Relaxed crystal structures

CrF3 (P6/mmm), relaxed in r2SCAN+U:
{"group": "P6/mmm", "cell": {"a": 7.345, "c": 3.806}, "sites": [["Cr", "3f", 0.5, 0, 0], ["F", "3g", 0.5, 0, 0.5], ["F", "6l", 0.2096, 0.4192, 0]]}

In3Cr4F12 (R-3m), relaxed in r2SCAN+U:
{"group": "R-3m", "cell": {"a": 11.665, "c": 7.216}, "sites": [["In", "9e", 0.5, 0, 0], ["Cr", "3b", 0, 0, 0.5], ["Cr", "9d", 0.5, 0, 0.5], ["F", "18h", 0.921, 0.079, 0.3489], ["F", "18f", 0.2532, 0, 0]]}

Be2CrF7 (P63/mmc), relaxed in r2SCAN+U:
{"group": "P6_3/mmc", "cell": {"a": 5.215, "c": 12.598}, "sites": [["Cr", "2a", 0, 0, 0], ["Be", "4f", "1/3", "2/3", 0.128], ["F", "2c", "1/3", "2/3", 0.25], ["F", "12k", 0.1713, 0.3426, 0.0881]]}

Lu3Cr2F15 (R-3m), relaxed in r2SCAN+U:
{"group": "R-3m", "cell": {"a": 5.762, "c": 35.382}, "sites": [["Lu", "3a", 0, 0, 0], ["Lu", "6c", 0, 0, 0.2037], ["Cr", "6c", 0, 0, 0.3982], ["F", "18h", 0.1759, 0.8241, 0.0341], ["F", "18h", 0.4896, 0.5104, 0.0959], ["F", "9d", 0.5, 0, 0.5]]}
